Relaxed crystal structures

SrBe2Si2 (I4/mmm), relaxed in PBEsol:
{"group": "I4/mmm", "cell": {"a": 4.051, "c": 9.625}, "sites": [["Sr", "2a", 0, 0, 0], ["Be", "4d", 0, 0.5, 0.25], ["Si", "4e", 0, 0, 0.3732]]}

SrPt2B2 (I4/mmm), relaxed in r2SCAN:
{"group": "I4/mmm", "cell": {"a": 3.807, "c": 11.166}, "sites": [["Sr", "2a", 0, 0, 0], ["Pt", "4d", 0, 0.5, 0.25], ["B", "4e", 0, 0, 0.3489]]}

SrAu2Si2 (I4/mmm), relaxed in PBEsol:
{"group": "I4/mmm", "cell": {"a": 4.396, "c": 10.036}, "sites": [["Sr", "2a", 0, 0, 0], ["Au", "4d", 0, 0.5, 0.25], ["Si", "4e", 0, 0, 0.3819]]}

SrIr2Ga2 (I4/mmm), relaxed in r2SCAN:
{"group": "I4/mmm", "cell": {"a": 4.344, "c": 10.138}, "sites": [["Sr", "2a", 0, 0, 0], ["Ir", "4d", 0, 0.5, 0.25], ["Ga", "4e", 0, 0, 0.3658]]}

SrTc2P2 (I4/mmm), relaxed in PBEsol:
{"group": "I4/mmm", "cell": {"a": 4.119, "c": 10.436}, "sites": [["Sr", "2a", 0, 0, 0], ["Tc", "4d", 0, 0.5, 0.25], ["P", "4e", 0, 0, 0.3559]]}
